Relaxed structures: Fddd SrN6(011) on I-42d CuInSe2(110)

2 cells of SrN6(011) on 2 of CuInSe2(110), with [01-1] along [1-10]; the film is strained by −0.1% and −4.9% in the plane and +3.9% along its normal. The learned potential PET-MAD placed the film on the substrate, for up to three pairs of terminations. DFT then relaxed up to 6 Å on each side of the interface, with the rest of the substrate held and the rest of the film rigid, and the same atoms of each slab alone.

The interface (22 Cu, 22 In, 120 N, 44 Se and 20 Sr atoms), relaxed in r2SCAN+rVV10:
228
Lattice="4.7131 6.689 0 -9.4933 6.689 0 0 0 56" pbc="T T F"
Se -6.941 7.616 6.716
Se 0.162 7.616 6.716
Se -2.388 4.078 6.883
Se -4.778 10.767 6.883
In -9.012 6.515 7.588
In -1.908 6.515 7.588
Cu -6.826 9.763 7.604
Cu 0.277 9.763 7.604
Cu -6.184 6.815 8.825
Cu 0.919 6.815 8.825
Se -5.91 4.343 8.928
Se 1.193 4.343 8.928
In -1.187 3.265 9.03
In -3.577 9.954 9.03
Se -3.761 7.378 9.161
Se 3.342 7.378 9.161
Se -7.209 7.451 10.929
Se -0.106 7.451 10.929
Cu -2.399 6.683 11.036
Cu 4.705 6.683 11.036
In -4.744 3.377 11.052
In 2.359 3.377 11.052
Se -2.302 4.273 11.187
Se -4.692 10.962 11.187
Se -1.115 0.937 12.977
Se -3.506 7.626 12.977
Cu -1.195 3.345 13.101
In -5.942 6.689 13.101
In 1.161 6.689 13.101
Cu -3.585 10.034 13.101
Se 1.099 4.08 13.224
Se -1.291 10.769 13.224
Se -2.453 4.08 15.023
Se -4.843 10.769 15.023
In 0 0 15.146
Cu -4.747 3.344 15.146
Cu 2.357 3.344 15.146
In -2.39 6.689 15.146
Se -7.057 7.626 15.27
Se 0.046 7.626 15.27
Se -5.862 4.282 17.068
Se 1.241 4.282 17.068
In -1.195 3.345 17.192
Cu -5.942 6.689 17.192
Cu 1.161 6.689 17.192
In -3.585 10.034 17.192
Se -3.648 7.424 17.316
Se 3.455 7.424 17.316
Se -7.199 7.424 19.114
Se -0.096 7.424 19.114
Cu 0 0 19.238
In -4.747 3.344 19.238
In 2.357 3.344 19.238
Cu -2.39 6.689 19.238
Se -2.31 4.282 19.361
Se -4.701 10.971 19.361
Se -1.115 0.937 21.16
Se -3.506 7.626 21.16
Cu -1.195 3.345 21.283
In -5.942 6.689 21.283
In 1.161 6.689 21.283
Cu -3.585 10.034 21.283
Se 1.099 4.08 21.407
Se -1.291 10.769 21.407
Se -2.41 4.075 23.237
Se -4.844 10.784 23.198
Cu -4.692 3.329 23.283
Cu 2.357 3.364 23.331
In -9.476 6.71 23.327
In -2.383 6.684 23.328
Se 0.055 7.623 23.471
Se -7.04 7.653 23.461
Se -5.876 4.391 25.105
Se 1.248 4.366 25.236
In -3.529 10.011 25.323
In -1.155 3.376 25.447
Cu -5.979 6.789 25.473
Cu 1.083 6.768 25.5
Se -3.628 7.422 25.503
Se 3.415 7.454 25.455
Cu -9.146 6.53 26.822
In -4.625 3.269 27.016
In -6.924 9.844 27.091
Cu -2.156 6.775 27.294
Se -7.081 7.345 27.515
Se -4.59 10.936 27.503
Se -2.324 4.362 27.569
Se 0.126 7.473 27.565
N 1.94 4.23 29.038
N -5.585 4.311 28.969
N -2.844 7.705 29.025
N -0.747 1.256 29.108
N 0.894 4.352 29.562
N -3.884 7.805 29.553
N -0.377 0.339 29.723
N -0.49 10.24 29.789
N -0.115 4.508 30.117
N -4.916 7.932 30.101
N -4.748 12.791 30.331
Sr -6.858 6.198 30.601
N -0.074 9.472 30.561
Sr -2.115 2.807 30.663
Sr -0.93 6.976 30.68
Sr -5.601 10.381 30.786
N -2.868 5.293 31.145
N 1.676 7.086 31.177
N -7.577 8.676 31.234
N -3.007 10.452 31.224
N -3.875 5.393 31.735
N 0.888 2.047 31.786
N 2 6.13 31.768
N -2.73 9.466 31.789
N -0.157 2.091 32.314
N 2.304 5.152 32.336
N -4.897 5.471 32.296
N -2.465 8.459 32.326
N -2.885 2.798 33.212
N -7.635 6.146 33.195
N -0.664 6.276 33.225
N -5.38 9.649 33.283
N -3.918 2.811 33.757
N -0.338 5.33 33.827
N -8.66 6.157 33.755
N -5.072 8.685 33.865
N -0.226 9.53 34.332
N -4.96 12.872 34.346
N -0.002 4.406 34.465
N -4.749 7.746 34.485
Sr -0.915 1.994 34.852
Sr 2.59 4.492 34.895
Sr -5.661 5.339 34.852
Sr -2.156 7.836 34.895
N -2.933 5.338 35.146
N -7.68 8.682 35.146
N 1.762 7.161 35.301
N -2.985 10.506 35.301
N -2.712 4.523 35.957
N 0.801 7.015 35.95
N -7.459 7.867 35.957
N -3.946 10.36 35.95
N -0.166 6.821 36.592
N -4.913 10.165 36.592
N -2.505 3.675 36.722
N -7.251 7.02 36.722
N -0.537 1.153 37.279
N -5.284 4.497 37.279
N 1.836 4.696 37.413
N -2.911 8.04 37.413
N -0.327 0.301 38.038
N -5.073 3.645 38.038
N 0.867 4.507 38.05
N -3.879 7.851 38.05
N -0.097 4.356 38.706
N -4.844 7.7 38.706
N -0.142 9.527 38.87
N -4.888 12.871 38.87
Sr -0.923 7.024 39.108
Sr -5.669 10.368 39.108
Sr -2.131 2.832 39.151
Sr -6.877 6.176 39.151
N 1.805 7.023 39.402
N -2.941 10.367 39.402
N -2.959 5.502 39.557
N -7.705 8.847 39.557
N 0.827 2.011 40.206
N -3.92 5.355 40.206
N 2.027 6.208 40.212
N -2.72 9.552 40.212
N -0.14 1.816 40.848
N -4.887 5.161 40.848
N 2.234 5.36 40.978
N -2.512 8.704 40.978
N -0.545 6.182 41.535
N -5.291 9.527 41.535
N -2.885 3.036 41.669
N -7.632 6.381 41.669
N -3.854 2.847 42.306
N -0.335 5.33 42.293
N -8.6 6.192 42.306
N -5.081 8.675 42.293
N -0.105 9.385 42.961
N -4.851 12.729 42.961
N -0.116 4.523 43.126
N -4.863 7.867 43.126
Sr -0.897 2.02 43.363
Sr 2.608 4.517 43.407
Sr -5.644 5.364 43.363
Sr -2.139 7.861 43.407
N -2.915 5.363 43.657
N -7.662 8.708 43.657
N 1.78 7.187 43.812
N -2.967 10.531 43.812
N -2.647 4.479 44.373
N -7.393 7.823 44.373
N 0.812 7.143 44.463
N -3.935 10.487 44.463
N -2.377 3.551 45.028
N -7.124 6.896 45.028
N -0.186 7.092 45.068
N -4.933 10.437 45.068
N -0.628 1.37 45.934
N 1.865 4.491 45.936
N -5.375 4.715 45.934
N -2.882 7.836 45.936
N -0.312 0.404 46.517
N -5.058 3.749 46.517
N 0.841 4.528 46.503
N -3.906 7.873 46.503
N -0.163 4.584 47.091
N -4.91 7.928 47.091
N -0.016 9.498 47.124
N -4.762 12.843 47.124
Sr -2.123 2.865 47.581
Sr -6.87 6.209 47.581
Sr -0.961 7.047 47.6
Sr -5.707 10.392 47.6
N -2.795 5.272 48.387
N 1.551 7.228 48.361
N -7.541 8.617 48.387
N -3.196 10.573 48.361
N 0.853 2.07 48.807
N -3.893 5.415 48.807
N 2.031 6.235 48.793
N -2.715 9.58 48.793
N -0.228 2.186 49.209
N 2.476 5.247 49.203
N -4.974 5.531 49.209
N -2.27 8.592 49.203

The strained slab of Fddd SrN6(011) alone (120 N and 20 Sr atoms), relaxed in r2SCAN+rVV10:
140
Lattice="4.7131 6.689 0 -9.4933 6.689 0 0 0 33.6" pbc="T T F"
N -0.772 1.327 6.732
N 1.953 4.393 6.744
N -5.519 4.671 6.732
N -2.793 7.737 6.744
N -0.315 0.348 7.153
N -5.062 3.692 7.153
N 0.874 4.506 7.153
N -3.872 7.85 7.153
N -0.226 4.643 7.576
N -4.972 7.988 7.576
N 0.138 9.391 7.589
N -4.608 12.735 7.588
Sr -2.063 2.888 8.342
Sr -6.809 6.232 8.341
Sr -0.884 7.071 8.355
Sr -5.631 10.416 8.355
N 1.719 7.14 8.823
N -3.028 10.485 8.823
N -2.841 5.36 8.861
N -7.588 8.704 8.861
N 0.886 2.047 9.431
N -3.86 5.392 9.431
N 2.067 6.199 9.424
N -2.679 9.544 9.424
N -0.147 2.062 9.984
N 2.404 5.238 10.005
N -4.894 5.406 9.984
N -2.343 8.583 10.005
N -2.873 2.835 10.883
N -7.62 6.18 10.883
N -0.615 6.349 10.909
N -5.362 9.694 10.909
N -3.884 2.853 11.469
N -0.291 5.39 11.491
N -8.631 6.197 11.468
N -5.038 8.734 11.491
N 0.044 4.451 12.107
N -4.703 7.795 12.107
N -0.166 9.575 12.086
N -4.913 12.92 12.086
Sr -0.875 2.048 12.531
Sr -5.622 5.392 12.531
Sr 2.63 4.545 12.574
Sr -2.117 7.889 12.574
N -2.894 5.391 12.825
N -7.64 8.736 12.825
N 1.802 7.215 12.98
N -2.945 10.559 12.98
N -2.673 4.576 13.636
N 0.841 7.069 13.629
N -7.419 7.921 13.636
N -3.906 10.413 13.629
N -0.127 6.874 14.271
N -4.873 10.219 14.271
N -2.465 3.729 14.401
N -7.212 7.073 14.401
N -0.497 1.206 14.958
N -5.244 4.551 14.958
N 1.876 4.749 15.091
N -2.871 8.094 15.091
N -0.287 0.354 15.716
N -5.034 3.699 15.716
N 0.907 4.56 15.729
N -3.84 7.905 15.729
N -0.057 4.409 16.384
N -4.804 7.754 16.384
N -0.102 9.58 16.549
N -4.849 12.925 16.549
Sr -2.091 2.885 16.829
Sr -6.838 6.23 16.829
Sr -0.883 7.077 16.786
Sr -5.63 10.422 16.786
N 1.845 7.076 17.08
N -2.902 10.421 17.08
N -2.919 5.555 17.235
N -7.666 8.9 17.235
N 0.866 2.064 17.884
N -3.881 5.409 17.884
N 2.066 6.261 17.891
N -2.68 9.606 17.891
N -0.101 1.87 18.526
N -4.847 5.214 18.526
N 2.274 5.413 18.656
N -2.473 8.758 18.656
N -0.505 6.236 19.213
N -5.252 9.58 19.213
N -2.845 3.09 19.347
N -7.592 6.434 19.347
N -3.814 2.901 19.984
N -0.295 5.384 19.972
N -8.561 6.245 19.984
N -5.042 8.728 19.972
N -0.065 9.438 20.64
N -4.812 12.783 20.64
N -0.077 4.576 20.804
N -4.823 7.921 20.804
Sr -0.857 2.073 21.042
Sr -5.604 5.418 21.042
Sr 2.648 4.57 21.085
Sr -2.099 7.915 21.085
N -2.876 5.417 21.336
N -7.622 8.761 21.336
N 1.82 7.24 21.491
N -2.927 10.585 21.491
N -2.607 4.532 22.051
N 0.851 7.196 22.141
N -7.354 7.877 22.051
N -3.895 10.541 22.141
N -2.338 3.605 22.707
N -7.084 6.949 22.707
N -0.147 7.146 22.746
N -4.894 10.49 22.746
N -0.588 1.423 23.612
N 1.905 4.545 23.615
N -5.335 4.768 23.612
N -2.842 7.889 23.615
N -0.272 0.458 24.195
N -5.019 3.802 24.195
N 0.881 4.582 24.181
N -3.866 7.926 24.181
N -0.123 4.637 24.77
N -4.87 7.982 24.77
N 0.024 9.552 24.803
N -4.723 12.896 24.803
Sr -2.084 2.918 25.259
Sr -6.83 6.263 25.259
Sr -0.921 7.101 25.279
Sr -5.668 10.445 25.279
N 1.59 7.282 26.04
N -3.156 10.626 26.04
N -2.755 5.326 26.066
N -7.502 8.67 26.066
N 0.893 2.124 26.486
N -3.854 5.468 26.486
N 2.071 6.289 26.471
N -2.676 9.633 26.471
N -0.188 2.24 26.888
N 2.516 5.301 26.882
N -4.935 5.584 26.888
N -2.231 8.645 26.882
